Relaxed point defects in MgZnTeSe (P3m1)

Each is one defect in a periodic cell, named by the atoms that it adds and removes. Nearby atoms may have rearranged, and its site needn't be the most stable one. Unless it was free, the lattice is the bulk crystal's, which may come from another functional.

Mg in place of one Se atom (Mg13Se11Te12Zn12, charge +1, atomic moments summing to 0.2 μB), relaxed in r2SCAN:
48
Lattice="8.5578 0 -6.9759 -4.2789 7.4113 -6.9759 4.2789 7.4113 6.9759" pbc="T T T"
Te 4.293 7.46 -9.944
Te 6.391 11.109 -9.906
Te 6.447 3.691 -9.776
Te -0.015 7.401 -9.833
Zn 4.237 9.923 -8.924
Mg -0.013 7.37 -7.009
Mg 4.244 7.365 -7.013
Mg 6.534 11.25 -6.99
Mg 6.527 3.723 -6.899
Se 4.266 9.948 -6.408
Se 4.295 2.496 -6.272
Se -2.097 6.082 -6.256
Se 2.13 6.133 -6.301
Se 6.402 6.242 -6.296
Se -0.045 9.838 -6.281
Se 8.576 9.875 -6.277
Se 6.545 13.734 -6.316
Mg 8.472 2.543 -4.826
Zn 6.362 13.633 -3.868
Zn 4.218 2.418 -3.823
Zn -2.038 6.122 -3.807
Zn 2.136 6.141 -3.835
Zn 6.447 6.262 -3.849
Zn 0.021 9.8 -3.837
Zn 8.602 9.904 -3.805
Zn 4.282 9.897 -3.635
Te 2.111 3.681 -2.879
Te 6.354 3.754 -2.858
Te 4.268 7.392 -2.905
Te 8.567 7.433 -2.878
Te 2.102 11.136 -2.924
Te 6.447 11.163 -2.928
Te 0.034 7.393 -2.847
Mg 1.918 3.402 -0.058
Mg 4.22 7.326 -0.061
Mg 2.166 11.065 -0.079
Mg 6.414 11.071 -0.072
Mg 0.246 0.23 -0.034
Mg 6.274 3.787 0.013
Mg 0.034 7.391 -0.019
Mg 8.602 7.448 -0.044
Se 2.102 5.997 0.663
Se 6.434 6.23 0.689
Se 4.278 9.805 0.655
Zn 2.124 6.231 3.109
Zn 4.269 9.868 3.117
Zn 6.401 6.217 3.151
Te 4.262 7.413 4.1

Mg in place of one Se atom (Mg13Se11Te12Zn12, charge -1, atomic moments summing to 0.3 μB), loosely relaxed in r2SCAN:
48
Lattice="8.5578 0 -6.9759 -4.2789 7.4113 -6.9759 4.2789 7.4113 6.9759" pbc="T T T"
Mg 4.477 7.406 -13.394
Te 4.271 7.624 -10.101
Te 6.318 11.047 -10
Te 0.03 7.386 -9.748
Te 6.404 3.668 -9.603
Mg 4.203 7.526 -7.189
Mg 6.448 11.081 -7.146
Mg 8.569 7.334 -6.908
Mg 0.02 7.363 -6.93
Se 4.297 9.936 -6.276
Se 6.458 13.509 -6.274
Mg 6.275 3.789 -6.217
Se 2.194 6.167 -6.214
Se 6.288 6.362 -6.224
Se 0.245 9.806 -6.172
Se 8.54 9.836 -6.193
Se 4.079 2.444 -6.083
Se -1.977 5.974 -6.11
Zn 8.472 2.64 -5.333
Zn 4.286 9.928 -3.803
Zn 6.467 13.596 -3.804
Zn 2.119 6.181 -3.72
Zn 6.344 6.22 -3.735
Zn 8.569 9.842 -3.704
Zn 0.026 9.904 -3.697
Zn 4.209 2.486 -3.586
Zn -2.154 6.151 -3.637
Te 6.407 3.729 -2.91
Te -0.004 7.413 -2.759
Te 8.551 7.382 -2.8
Te 4.236 7.473 -2.8
Te 6.436 11.134 -2.829
Te 2.159 11.151 -2.805
Te 2.04 3.72 -2.631
Mg -0.087 2.437 -0.922
Mg 6.471 3.783 -0.114
Mg 4.316 7.36 0.012
Mg 8.63 7.434 0.037
Mg 2.117 11.007 -0.003
Mg 6.361 11.136 -0.013
Mg 2.261 3.529 0.578
Se 4.269 9.83 0.746
Se 2.195 6.157 0.778
Se 6.468 6.196 0.783
Zn 4.25 9.869 3.156
Zn 2.175 6.161 3.258
Zn 6.429 6.222 3.257
Te 4.283 7.411 4.254

Mg in place of one Se atom (Mg13Se11Te12Zn12, charge -3, atomic moments summing to 0.4 μB), loosely relaxed in r2SCAN:
48
Lattice="8.5578 0 -6.9759 -4.2789 7.4113 -6.9759 4.2789 7.4113 6.9759" pbc="T T T"
Mg 4.237 7.418 -13.576
Te 0.043 7.477 -9.76
Te 4.297 7.547 -9.836
Te 6.438 3.724 -9.726
Te 6.519 11.164 -9.747
Mg 4.171 7.416 -7.067
Mg 6.386 10.958 -6.971
Mg 2.02 3.761 -6.926
Mg 8.557 7.21 -6.882
Mg -0.16 7.523 -6.93
Mg 6.399 3.737 -6.674
Se 4.111 2.527 -6.211
Se -2.125 6.046 -6.164
Se 2.012 6.239 -6.234
Se 8.528 9.741 -6.188
Se 4.207 9.852 -6.191
Se 6.376 13.368 -6.155
Se 6.274 6.293 -6.144
Se 0.078 9.928 -6.087
Zn 8.05 2.24 -5.415
Zn 2.103 6.205 -3.763
Zn 4.363 2.573 -3.743
Zn 6.414 6.126 -3.671
Zn -2.191 6.203 -3.683
Zn 4.334 9.87 -3.731
Zn 8.617 9.866 -3.704
Zn 6.5 13.622 -3.687
Zn 0.119 9.919 -3.622
Te 6.564 3.667 -2.863
Te 2.191 3.764 -2.841
Te 4.266 7.408 -2.77
Te 6.458 11.117 -2.78
Te 2.253 11.175 -2.751
Te 0.003 7.418 -2.735
Te 8.593 7.402 -2.745
Mg 0.315 2.645 -0.833
Mg 6.392 3.754 -0.082
Mg 4.32 7.336 0.054
Mg 8.71 7.478 0.087
Mg 2.073 11.035 0.057
Se 4.225 9.822 0.739
Se 6.51 6.202 0.758
Se 2.213 6.176 0.871
Mg 1.89 3.521 1.286
Zn 6.473 6.243 3.227
Zn 4.335 9.935 3.166
Zn 2.267 6.254 3.341
Te 4.394 7.479 4.276

Mg in place of one Te atom (Mg13Se12Te11Zn12, charge +2), relaxed in r2SCAN:
48
Lattice="8.5578 0 -6.9759 -4.2789 7.4113 -6.9759 4.2789 7.4113 6.9759" pbc="T T T"
Te 6.416 3.687 -9.778
Te 0.018 7.425 -9.803
Te 6.448 11.106 -9.799
Mg 4.296 7.395 -9.704
Mg 6.387 3.69 -6.965
Mg 0.002 7.429 -6.989
Mg 6.441 11.105 -6.978
Mg 2.129 3.684 -6.937
Mg 8.559 7.418 -6.921
Se 6.411 6.164 -6.251
Se -0.011 9.879 -6.254
Se 6.416 13.586 -6.258
Se 4.267 2.456 -6.241
Se 8.548 2.456 -6.241
Se -2.132 6.167 -6.247
Se 2.102 6.161 -6.226
Se 4.282 9.917 -6.243
Se 8.56 9.885 -6.229
Mg 4.258 7.422 -5.828
Zn 8.554 2.798 -3.864
Zn -1.825 5.996 -3.877
Zn 6.209 13.459 -3.865
Zn 4.252 2.47 -3.797
Zn 6.479 6.154 -3.758
Zn 0.019 9.91 -3.818
Zn 8.579 9.87 -3.785
Zn 4.283 10.004 -3.758
Zn 2.039 6.129 -3.735
Te 4.263 7.447 -2.898
Te 2.119 3.683 -2.836
Te 6.384 3.686 -2.809
Te 8.571 7.413 -2.841
Te -0.027 7.477 -2.789
Te 2.127 11.138 -2.836
Te 6.473 11.129 -2.799
Mg 2.137 3.705 -0.021
Mg 6.398 3.713 0.025
Mg 4.265 7.403 0.017
Mg 8.538 7.411 -0.024
Mg 2.14 11.092 -0.015
Mg 0.003 14.81 -0.009
Se 2.134 6.162 0.738
Se 6.409 6.18 0.726
Se 4.265 9.863 0.742
Zn 2.152 6.19 3.202
Zn 6.425 6.179 3.183
Zn 4.278 9.834 3.205
Te 4.304 7.382 4.155

Mg in place of one Te atom (Mg13Se12Te11Zn12, charge +4), relaxed in r2SCAN:
48
Lattice="8.5578 0 -6.9759 -4.2789 7.4113 -6.9759 4.2789 7.4113 6.9759" pbc="T T T"
Te -0.048 7.517 -9.885
Te 6.531 11.139 -9.808
Te 6.313 3.768 -9.706
Mg 4.267 4.948 -7.842
Mg 0.068 7.433 -7.093
Mg 6.431 11.167 -7.027
Mg 6.69 3.514 -6.837
Se 4.264 2.597 -6.377
Se 2.261 6.125 -6.377
Se 6.297 6.091 -6.389
Se -2.026 6.127 -6.279
Se 0.084 9.872 -6.338
Se 8.478 9.864 -6.265
Se 6.379 13.642 -6.294
Se 8.768 2.336 -6.184
Se 4.3 10.054 -6.173
Mg 4.296 7.6 -5.755
Zn -1.588 5.933 -3.959
Zn 5.914 13.377 -3.988
Zn 4.261 2.545 -3.881
Zn 8.642 3.019 -3.897
Zn 8.535 9.863 -3.854
Zn 0.062 9.96 -3.918
Zn 2.152 6.189 -3.769
Zn 6.439 6.166 -3.787
Zn 4.221 10.087 -3.714
Te 2.121 3.732 -2.92
Te 6.402 3.711 -2.881
Te 8.554 7.419 -2.942
Te 0.072 7.525 -2.888
Te 4.308 7.51 -2.905
Te 2.099 11.231 -2.843
Te 6.516 11.224 -2.705
Mg 2.24 3.685 -0.09
Mg -0.034 7.41 -0.062
Mg 8.507 7.449 -0.139
Mg 2.027 11.087 -0.059
Mg 6.434 3.795 -0.018
Mg 4.183 7.34 0.034
Mg 0.063 14.713 0.026
Mg 6.114 10.963 0.227
Se 2.051 6.114 0.691
Se 6.391 6.26 0.699
Se 4.034 9.772 0.837
Zn 2.161 6.187 3.147
Zn 6.351 6.267 3.156
Zn 4.268 9.831 3.284
Te 4.232 7.418 4.199

Mg in place of one Te atom (Mg13Se12Te11Zn12, charge -2), relaxed in r2SCAN:
48
Lattice="8.5578 0 -6.9759 -4.2789 7.4113 -6.9759 4.2789 7.4113 6.9759" pbc="T T T"
Zn 2.234 7.284 -10.993
Zn 4.346 8.504 -11.007
Te 6.399 3.898 -9.818
Te -0.109 7.467 -9.807
Te 6.29 10.931 -9.824
Mg 4.234 6.174 -9.469
Mg 2.163 3.733 -6.991
Mg 6.417 3.694 -6.992
Mg 0.036 7.403 -7.008
Mg 2.149 11.028 -7.006
Mg 6.395 11.061 -7.033
Mg 4.286 7.272 -6.879
Mg 8.521 7.385 -6.847
Se -2.096 6.158 -6.379
Se 8.522 2.365 -6.301
Se 6.39 13.549 -6.338
Se 4.268 2.47 -6.17
Se 4.292 9.8 -6.169
Se 8.553 9.88 -6.165
Se 0.009 9.844 -6.149
Se 2.065 6.147 -6.05
Se 6.461 6.103 -6.028
Zn -2.221 7.065 -3.979
Zn 4.295 2.581 -3.656
Zn 4.377 9.905 -3.708
Zn 8.568 9.948 -3.657
Zn 6.469 6.036 -3.56
Zn 2.126 6.185 -3.609
Zn 0.003 9.92 -3.641
Te 6.548 3.548 -2.792
Te 8.576 7.441 -2.783
Te 2.187 11.119 -2.798
Te 6.47 11.314 -2.81
Te 2.105 3.709 -2.742
Te 4.318 7.412 -2.749
Te 0.062 7.457 -2.681
Mg 8.55 7.411 0.006
Mg 2.154 11.083 0.032
Mg 2.108 3.616 0.086
Mg 4.259 7.36 0.062
Se 6.422 6.11 0.738
Se 2.116 6.111 0.797
Se 4.303 9.853 0.764
Zn 6.39 6.154 3.204
Zn 4.219 9.925 3.249
Zn 2.079 6.021 3.296
Te 4.225 7.388 4.055
Mg 4.272 7.342 6.849

Mg in place of one Te atom (Mg13Se12Te11Zn12, charge -4), relaxed in r2SCAN:
48
Lattice="8.5578 0 -6.9759 -4.2789 7.4113 -6.9759 4.2789 7.4113 6.9759" pbc="T T T"
Zn 2.595 7.024 -10.948
Zn 5.971 7.191 -10.909
Te 6.464 3.719 -9.888
Te 0.007 7.401 -9.871
Te 6.273 10.993 -9.836
Zn 4.211 8.36 -9.654
Mg 4.331 5.714 -9.441
Mg 6.438 3.736 -7.077
Mg 0.019 7.445 -7.071
Mg 4.273 7.485 -7.135
Mg 6.369 11.105 -7.065
Mg 8.532 0.07 -7.007
Mg 2.204 3.79 -7.015
Mg 8.528 7.406 -6.952
Se -2.122 6.251 -6.373
Se 6.388 13.586 -6.392
Se 8.499 2.491 -6.315
Se 4.287 2.491 -6.208
Se -0.016 9.891 -6.179
Se 8.535 9.892 -6.204
Se 2.104 6.227 -6.137
Se 6.417 6.183 -6.142
Se 4.254 9.918 -6.102
Zn 4.342 2.507 -3.687
Zn 6.459 6.029 -3.677
Zn 2.136 6.208 -3.683
Zn 4.283 9.848 -3.652
Zn 8.571 9.847 -3.69
Zn -0.064 9.881 -3.639
Te 6.552 3.574 -2.817
Te 2.171 3.721 -2.814
Te 0.018 7.392 -2.769
Te 4.325 7.357 -2.779
Te 8.588 7.369 -2.822
Te 2.118 11.105 -2.766
Te 6.419 11.117 -2.82
Mg 6.406 3.673 -0.056
Mg 2.062 3.659 0.024
Mg 4.259 7.4 0.015
Mg 8.544 7.429 -0.012
Mg 2.131 11.17 0.067
Se 4.315 9.901 0.704
Se 2.125 6.164 0.772
Se 6.403 6.159 0.757
Zn 4.319 9.867 3.207
Zn 2.182 6.031 3.295
Zn 6.428 6.17 3.264
Te 4.272 7.392 4.098

Mg in place of one Te atom (Mg13Se12Te11Zn12, charge +3, atomic moments summing to 0.3 μB), relaxed in r2SCAN:
48
Lattice="8.5578 0 -6.9759 -4.2789 7.4113 -6.9759 4.2789 7.4113 6.9759" pbc="T T T"
Te -0.015 7.438 -9.796
Te 6.493 11.109 -9.79
Te 6.392 3.672 -9.749
Mg 4.321 5.707 -8.662
Mg 0.028 7.411 -6.995
Mg 6.456 11.136 -6.989
Mg 6.477 3.578 -6.891
Mg -4.246 7.378 -6.939
Se 6.309 6.135 -6.401
Se 2.236 6.154 -6.379
Se 4.277 2.437 -6.282
Se 0.026 9.868 -6.287
Se 8.641 2.438 -6.223
Se -2.108 6.156 -6.217
Se 8.528 9.85 -6.238
Se 4.29 10.036 -6.185
Se 6.422 13.604 -6.242
Mg 4.28 7.569 -5.783
Zn 8.597 2.988 -3.899
Zn 0.034 9.908 -3.855
Zn 6.08 13.427 -3.894
Zn 4.285 2.449 -3.835
Zn -1.871 6.03 -3.843
Zn 2.086 6.143 -3.816
Zn 6.432 6.149 -3.822
Zn 8.566 9.819 -3.813
Zn 4.216 10.048 -3.723
Te 2.157 3.705 -2.894
Te 6.384 3.704 -2.851
Te 8.554 7.368 -2.9
Te 0.012 7.458 -2.864
Te 4.269 7.472 -2.916
Te 2.094 11.178 -2.808
Te 6.506 11.142 -2.733
Mg 2.193 3.706 -0.068
Mg 8.528 7.379 -0.068
Mg 6.399 3.753 -0.001
Mg -0.021 7.397 -0.032
Mg 4.231 7.386 0.029
Mg 2.085 11.101 -0.003
Mg 6.344 11.011 0.152
Se 2.1 6.149 0.711
Se 6.387 6.207 0.729
Se 4.187 9.842 0.771
Zn 2.17 6.167 3.173
Zn 6.387 6.211 3.186
Zn 4.346 9.8 3.217
Te 4.264 7.392 4.192

Mg in place of one Te atom (Mg13Se12Te11Zn12, charge -1, atomic moments summing to 0.3 μB), relaxed in r2SCAN:
48
Lattice="8.5578 0 -6.9759 -4.2789 7.4113 -6.9759 4.2789 7.4113 6.9759" pbc="T T T"
Zn 2.183 7.252 -10.964
Zn 4.334 8.46 -10.909
Te 6.37 3.879 -9.75
Te -0.142 7.476 -9.793
Te 6.294 10.92 -9.811
Mg 4.232 6.072 -9.578
Mg 0.037 7.416 -7.002
Mg 2.134 11.063 -7.043
Mg 6.425 11.093 -7.03
Mg 6.45 3.608 -6.913
Mg 8.549 7.389 -6.884
Mg 4.308 7.338 -6.743
Se -2.085 6.171 -6.325
Se 6.397 13.578 -6.313
Se 8.563 2.282 -6.191
Se 4.261 2.45 -6.159
Se 0.031 9.851 -6.153
Se 4.297 9.855 -6.183
Se 8.557 9.877 -6.169
Se 2.111 6.141 -6.133
Se 6.46 6.091 -6.111
Zn -2.186 6.992 -3.924
Zn 2.163 6.202 -3.666
Zn 8.57 9.907 -3.674
Zn 4.329 9.957 -3.719
Zn 4.264 2.58 -3.645
Zn 6.449 6.069 -3.609
Zn 0.012 9.94 -3.647
Te 6.523 3.576 -2.833
Te 8.567 7.42 -2.805
Te 4.325 7.459 -2.781
Te 2.174 11.169 -2.789
Te 6.501 11.329 -2.798
Te 2.085 3.741 -2.741
Te 0.105 7.47 -2.722
Mg 8.54 7.403 -0.011
Mg 2.145 11.101 0.041
Mg 6.43 11.093 0.001
Mg 2.116 3.596 0.104
Mg 4.246 7.362 0.05
Se 6.409 6.126 0.722
Se 2.115 6.096 0.785
Se 4.279 9.856 0.77
Zn 6.365 6.188 3.178
Zn 4.228 9.945 3.244
Zn 2.074 6.009 3.279
Te 4.202 7.412 4.049
Mg 4.289 7.314 6.822

Mg in place of one Te atom (Mg13Se12Te11Zn12, charge -3, atomic moments summing to 0.4 μB), loosely relaxed in r2SCAN:
48
Lattice="8.5578 0 -6.9759 -4.2789 7.4113 -6.9759 4.2789 7.4113 6.9759" pbc="T T T"
Zn 2.511 7.113 -11.024
Zn 6.089 7.111 -10.933
Te -0.017 7.404 -9.867
Te 6.412 3.735 -9.819
Te 6.301 10.95 -9.817
Zn 4.233 8.3 -9.69
Mg 4.312 5.754 -9.538
Mg 0.051 7.441 -7.069
Mg 4.289 7.55 -7.115
Mg 6.465 3.674 -6.999
Mg 2.173 3.753 -6.955
Mg 8.513 7.385 -6.958
Mg 6.398 11.111 -7.048
Se -2.101 6.25 -6.381
Se 6.395 13.601 -6.409
Se 8.532 2.44 -6.259
Se 4.277 2.474 -6.196
Se 2.151 6.222 -6.166
Se 6.383 6.161 -6.172
Se 0.007 9.885 -6.183
Se 8.536 9.874 -6.189
Se 4.275 9.957 -6.083
Zn 4.327 2.505 -3.676
Zn 6.431 6.024 -3.696
Zn 2.158 6.213 -3.709
Zn 8.562 9.823 -3.688
Zn -0.012 9.905 -3.657
Zn 4.289 9.91 -3.642
Te 6.549 3.562 -2.823
Te 2.148 3.721 -2.813
Te 0.056 7.415 -2.786
Te 4.324 7.403 -2.777
Te 8.558 7.355 -2.825
Te 2.136 11.145 -2.752
Te 6.47 11.177 -2.776
Mg 6.412 3.683 -0.059
Mg 2.073 3.635 0.033
Mg 4.235 7.393 0.031
Mg 8.527 7.421 -0.019
Mg 2.114 11.166 0.077
Se 6.389 6.162 0.75
Se 4.281 9.896 0.737
Se 2.105 6.138 0.774
Zn 6.406 6.193 3.24
Zn 4.29 9.89 3.223
Zn 2.125 6.004 3.285
Te 4.232 7.402 4.075
Mg 4.273 7.466 6.896

Zn in place of one Se atom (Mg12Se11Te12Zn13, charge -2), loosely relaxed in r2SCAN:
48
Lattice="8.5578 0 -6.9759 -4.2789 7.4113 -6.9759 4.2789 7.4113 6.9759" pbc="T T T"
Te 4.306 7.68 -10.019
Te 0.061 7.416 -9.803
Te 6.383 3.776 -9.707
Te 6.478 11.144 -9.745
Mg 4.244 7.465 -7.198
Mg 0.045 7.39 -6.971
Mg 6.447 11.053 -6.975
Zn 8.104 2.161 -6.663
Mg 6.139 3.718 -6.726
Se 6.525 13.499 -6.266
Se -1.986 6 -6.228
Se 2.19 6.17 -6.21
Se 6.31 6.275 -6.219
Se 0.136 9.841 -6.198
Se 8.559 9.77 -6.202
Se 4.276 9.874 -6.236
Se 3.97 2.46 -6.12
Zn 8.635 3.333 -4.629
Zn -2.215 6.2 -3.75
Zn 4.306 9.901 -3.769
Zn 6.553 13.66 -3.805
Zn 4.213 2.534 -3.653
Zn 2.154 6.153 -3.698
Zn 6.37 6.234 -3.731
Zn 0.027 9.9 -3.727
Zn 8.614 9.904 -3.721
Te 6.437 3.752 -2.876
Te -0.004 7.408 -2.82
Te 8.597 7.411 -2.839
Te 4.264 7.464 -2.76
Te 2.18 11.149 -2.836
Te 6.436 11.163 -2.841
Te 2.081 3.718 -2.649
Mg 0.236 14.644 -0.15
Mg 6.465 3.741 -0.073
Mg 0.016 7.278 0.016
Mg 8.753 7.485 -0.005
Mg 2.12 10.989 -0.015
Mg 6.24 11.137 -0.016
Mg 4.302 7.331 0.081
Mg 1.996 3.298 0.338
Se 2.165 6.03 0.708
Se 6.55 6.191 0.678
Se 4.214 9.808 0.817
Zn 6.5 6.203 3.137
Zn 2.187 6.14 3.167
Zn 4.25 9.925 3.321
Te 4.333 7.376 4.008

Zn in place of one Se atom (Mg12Se11Te12Zn13, charge -4), loosely relaxed in r2SCAN:
48
Lattice="8.5578 0 -6.9759 -4.2789 7.4113 -6.9759 4.2789 7.4113 6.9759" pbc="T T T"
Mg 4.191 7.539 -13.604
Te -0.002 7.46 -9.773
Te 4.272 7.55 -9.791
Te 6.375 11.08 -9.781
Te 6.307 3.791 -9.749
Mg 4.208 7.404 -7.026
Mg 6.435 11.029 -7.026
Mg 2.028 3.732 -6.87
Mg 8.525 7.194 -6.947
Mg -0.157 7.51 -6.95
Mg 6.502 3.605 -6.603
Se 4.149 2.489 -6.201
Se -2.168 6.091 -6.229
Se 2.024 6.238 -6.234
Se 8.528 9.728 -6.233
Se 4.265 9.866 -6.183
Se 6.289 6.222 -6.129
Se 0.132 9.924 -6.122
Se 6.388 13.414 -6.101
Zn 8.555 2.433 -5.192
Zn -2.25 6.203 -3.763
Zn 2.165 6.202 -3.757
Zn 8.584 9.886 -3.758
Zn 4.358 2.588 -3.736
Zn 6.422 6.147 -3.653
Zn 4.279 9.905 -3.722
Zn -0.003 9.931 -3.632
Zn 6.484 13.612 -3.62
Zn 0.02 2.534 -3.347
Te 6.561 3.68 -2.844
Te 2.274 3.809 -2.767
Te -0.018 7.391 -2.8
Te 8.613 7.406 -2.792
Te 4.294 7.458 -2.745
Te 2.178 11.127 -2.723
Te 6.413 11.099 -2.744
Zn -0.02 2.483 -0.595
Mg 6.448 3.744 -0.081
Mg 8.708 7.451 0.038
Mg 4.341 7.456 0.104
Mg 2.134 11.026 0.131
Mg 2.044 3.601 0.358
Se 6.512 6.197 0.741
Se 2.22 6.214 0.776
Se 4.261 9.873 0.966
Zn 6.414 6.188 3.226
Zn 2.242 6.118 3.257
Te 4.321 7.349 4.225

Zn in place of one Se atom (Mg12Se11Te12Zn13, charge +1, atomic moments summing to 0.3 μB), loosely relaxed in r2SCAN:
48
Lattice="8.5578 0 -6.9759 -4.2789 7.4113 -6.9759 4.2789 7.4113 6.9759" pbc="T T T"
Zn 4.256 9.858 -10.092
Te 4.274 7.314 -9.81
Te -0.013 7.367 -9.794
Te 6.453 11.129 -9.847
Te 6.435 3.632 -9.726
Mg 2.2 3.711 -6.992
Mg -0.022 7.392 -6.972
Mg 4.201 7.44 -6.962
Mg 8.537 7.474 -6.978
Mg 6.411 11.121 -6.983
Mg 6.468 3.918 -6.845
Se -0.069 9.886 -6.25
Se 4.239 9.914 -6.265
Se 4.364 2.519 -6.197
Se -2.096 6.097 -6.177
Se 2.113 6.161 -6.195
Se 6.377 6.348 -6.178
Se 8.566 9.93 -6.226
Se 6.432 13.58 -6.242
Zn 0.031 9.833 -3.796
Zn 4.267 9.862 -3.784
Zn 8.553 9.867 -3.766
Zn 6.378 13.552 -3.785
Zn 4.245 2.4 -3.739
Zn -2.075 6.112 -3.714
Zn 2.122 6.164 -3.727
Zn 6.4 6.261 -3.722
Te 2.136 11.096 -2.853
Te 2.107 3.661 -2.761
Te 6.345 3.745 -2.843
Te -0.004 7.403 -2.811
Te 4.245 7.411 -2.803
Te 8.559 7.417 -2.814
Te 6.411 11.092 -2.843
Zn 0.01 2.435 -0.729
Mg 0.071 14.634 -0.095
Mg 6.365 3.73 0.006
Mg 4.332 7.441 0.006
Mg 8.615 7.462 -0.001
Mg 2.181 11.076 -0.027
Mg 2.13 3.865 0.102
Se 6.471 6.197 0.693
Se 2.141 6.3 0.727
Se 4.336 9.893 0.75
Zn 6.455 6.125 3.139
Zn 2.086 6.201 3.166
Zn 4.279 9.817 3.184
Te 4.287 7.308 4.042

Zn in place of one Se atom (Mg12Se11Te12Zn13, charge -1, atomic moments summing to 0.3 μB), relaxed in r2SCAN:
48
Lattice="8.5578 0 -6.9759 -4.2789 7.4113 -6.9759 4.2789 7.4113 6.9759" pbc="T T T"
Te 4.295 7.668 -10.051
Te 0.045 7.415 -9.793
Te 6.51 11.188 -9.762
Te 6.424 3.74 -9.686
Mg 4.225 7.412 -7.214
Mg -0.029 7.372 -6.97
Mg 8.529 7.365 -6.99
Mg 6.385 10.999 -6.973
Mg 6.338 3.683 -6.773
Zn 8.415 2.034 -6.42
Se 6.331 6.229 -6.254
Se 4.146 2.452 -6.163
Se -2.091 6.017 -6.234
Se 2.148 6.171 -6.224
Se 4.24 9.813 -6.244
Se 8.56 9.83 -6.204
Se 0.06 9.852 -6.229
Se 6.359 13.43 -6.239
Zn 8.688 3.407 -4.447
Zn -2.215 6.185 -3.753
Zn 6.355 6.242 -3.767
Zn 0.033 9.886 -3.765
Zn 4.312 9.9 -3.776
Zn 6.517 13.637 -3.771
Zn 4.237 2.506 -3.687
Zn 2.13 6.168 -3.725
Zn 8.612 9.909 -3.718
Te 6.442 3.761 -2.886
Te -0.022 7.414 -2.839
Te 8.573 7.417 -2.849
Te 4.251 7.457 -2.792
Te 2.178 11.118 -2.838
Te 6.444 11.147 -2.828
Te 2.119 3.735 -2.663
Mg -0.003 14.462 -0.183
Mg 6.444 3.7 -0.071
Mg 4.308 7.389 0.037
Mg 8.616 7.419 -0.013
Mg 2.161 11.003 -0.013
Mg 6.354 11.125 -0.006
Mg 2.068 3.606 0.308
Se 2.14 6.177 0.721
Se 6.468 6.151 0.7
Se 4.283 9.845 0.817
Zn 2.191 6.221 3.183
Zn 6.506 6.163 3.162
Zn 4.29 9.934 3.311
Te 4.354 7.395 4.019

Zn in place of one Se atom (Mg12Se11Te12Zn13, charge -3, atomic moments summing to 0.4 μB), loosely relaxed in r2SCAN:
48
Lattice="8.5578 0 -6.9759 -4.2789 7.4113 -6.9759 4.2789 7.4113 6.9759" pbc="T T T"
Te 4.286 7.576 -9.839
Te 6.402 11.095 -9.771
Te 6.388 3.781 -9.718
Te 0.002 7.459 -9.75
Mg 4.274 7.367 -7.051
Mg 6.44 11.028 -7.015
Mg 2.025 3.741 -6.882
Mg 8.525 7.261 -6.935
Mg -0.129 7.484 -6.934
Mg 6.415 3.426 -6.657
Mg 8.32 0.122 -6.643
Se 4.086 2.429 -6.158
Se 6.345 6.098 -6.178
Se -2.234 6.181 -6.203
Se 2.06 6.239 -6.243
Se 4.292 9.826 -6.189
Se 8.544 9.771 -6.182
Se 0.126 9.905 -6.119
Se 6.314 13.414 -6.089
Zn 8.528 2.561 -5.083
Zn 2.183 6.235 -3.768
Zn 4.342 2.578 -3.687
Zn 6.43 6.134 -3.693
Zn -2.211 6.222 -3.725
Zn 4.319 9.895 -3.728
Zn 8.615 9.883 -3.698
Zn 0.022 9.953 -3.629
Zn 6.477 13.616 -3.607
Zn 0.057 2.535 -3.508
Te 6.555 3.678 -2.838
Te 2.25 3.834 -2.776
Te 0.009 7.424 -2.793
Te 8.608 7.394 -2.792
Te 4.318 7.451 -2.759
Te 2.211 11.134 -2.736
Te 6.442 11.108 -2.739
Zn 0.045 2.445 -0.6
Mg 6.466 3.706 -0.064
Mg 8.609 7.404 0.036
Mg 4.308 7.447 0.082
Mg 2.098 11.111 0.107
Mg 2.105 3.625 0.341
Se 2.191 6.213 0.786
Se 6.446 6.16 0.765
Se 4.224 9.898 0.902
Zn 6.43 6.195 3.247
Zn 2.242 6.133 3.268
Te 4.327 7.388 4.216

Zn in place of one Te atom (Mg12Se12Te11Zn13, charge +4), relaxed in r2SCAN:
48
Lattice="8.5578 0 -6.9759 -4.2789 7.4113 -6.9759 4.2789 7.4113 6.9759" pbc="T T T"
Mg 4.333 7.358 -13.847
Zn 1.89 8.8 -9.889
Te 6.616 11.147 -9.758
Te 6.442 3.646 -9.74
Te -0.036 7.274 -9.716
Mg 6.446 3.681 -6.952
Mg 6.501 11.071 -6.96
Mg 0.023 7.357 -6.812
Mg 2.183 11.092 -6.8
Se 6.495 6.156 -6.289
Se 0.037 9.838 -6.27
Se 4.314 2.431 -6.231
Se 8.574 2.432 -6.171
Se -2.111 6.108 -6.183
Se 2.153 6.103 -6.237
Se 4.346 9.886 -6.246
Se 8.611 9.852 -6.234
Se 6.426 13.562 -6.212
Mg 4.304 7.379 -5.999
Zn 4.013 2.622 -3.887
Zn 8.754 3.1 -3.913
Zn -1.617 5.876 -3.862
Zn 6.582 6.483 -3.905
Zn 5.99 13.137 -3.937
Zn 2.107 6.146 -3.773
Zn 8.658 9.847 -3.818
Zn 0.103 9.861 -3.834
Zn 4.35 9.915 -3.78
Te 4.325 7.372 -2.917
Te 2.062 3.728 -2.754
Te 8.683 7.404 -2.796
Te 0.054 7.464 -2.792
Te 6.53 10.995 -2.765
Te 2.222 11.077 -2.823
Te 6.509 3.824 -2.733
Mg 0.089 7.404 0.023
Mg 4.265 7.393 -0.02
Mg 8.559 7.373 0.008
Mg 2.182 11.057 0.009
Mg 6.417 11.052 0.047
Mg 2.178 3.689 0.067
Se 6.406 6.169 0.71
Se 2.187 6.144 0.782
Se 4.299 9.826 0.766
Zn 6.13 5.982 3.082
Zn 2.269 6.207 3.228
Zn 4.274 9.827 3.205
Te 4.36 7.426 4.252
